Crystal record: AgHgInSe3 (Cm)

AgHgInSe3 was derived from AgCdInSe3 (Cm; itself a constructed crystal) by replacing Cd by Hg.

How was it computed?
Our DFT code relaxed the cell in r2SCAN, with our DFT code's soft PAW datasets, plane waves to 500 eV, Gaussian smearing of 0.02 eV. A copy was also relaxed with PBEsol (our DFT code).

Computing times, on virtual CPUs of a shared AMD EPYC server
Method | k-points | One run
r2SCAN (our DFT code) | 6×4×6 | 87 s on 1 CPU
PBEsol (our DFT code) | 6×4×6 | 46 s on 1 CPU
HSE06 (our DFT code) | 3×3×3 | 56 s on 1 CPU
HISS+SOC (our DFT code) | 3×3×3 | 4.5 min on 2 CPUs
One run is the wall time to compute the 6-atom cell from scratch, at fixed geometry with those k-points, plus any analysis of its bands, orbitals and charges, which differs between methods.

For the thermal conductivity, force constants were fitted to randomly displaced supercells, with k-meshes of their own, for the phonons' Boltzmann equation with three-phonon, four-phonon and isotope scattering. The crystal is perfect, ordered and at its 0 K volume, and conduction and scattering by electrons are left out. With PBEsol, half of about 90 measured crystals came within a fifth and nine in ten within a factor of 1.7, not counting the softest and most anharmonic, for which no value is given. Heat that tunnels between modes is added, by Wigner's formula. Where a gap was too narrow for Born charges, long-range dipole forces are left out, which in tests changed a value by up to about 10%. Where vibrations are sensitive to thermal motion, as here, PBEsol has typically come out a sixth too low.

What does the calculation predict?
Formation energy (eV/atom): r2SCAN gives −0.430, PBEsol gives −0.307
Volume per atom (Å³): r2SCAN gives 28.62, PBEsol gives 27.84
Mean lattice thermal conductivity at 300 K (W/(m K)): PBEsol gives 0.90

It has no band gap in r2SCAN. In VASP, PBEsol gives a mean lattice thermal conductivity at 300 K of 1.01 W/(m K) (while in our DFT code it gives 0.90 W/(m K)). The hybrid HISS+SOC in our DFT code disagrees on the band gap, giving 0.62 eV. AK13 in the program VASP disagrees on the band gap, giving 0.42 eV.

What is known of its stability?
At 0 K, r2SCAN finds a vibration that is very soft or unstable, though PBEsol finds no imaginary vibration at the zone centre.

Where are the atoms?
The crystal is monoclinic (Cm). Its primitive cell in extended XYZ format, in Å:
6
Lattice="0 4.2939 0 -2.6536 0 5.5831 7.1754 -2.147 -0.0283" pbc="T T T"
Se 4.552 2.147 0.556
Se -2.014 2.147 4.254
Se 1.329 0 2.33
Ag -0.013 0 0.036
Hg 0.559 2.147 3.727
In 3.908 0 1.983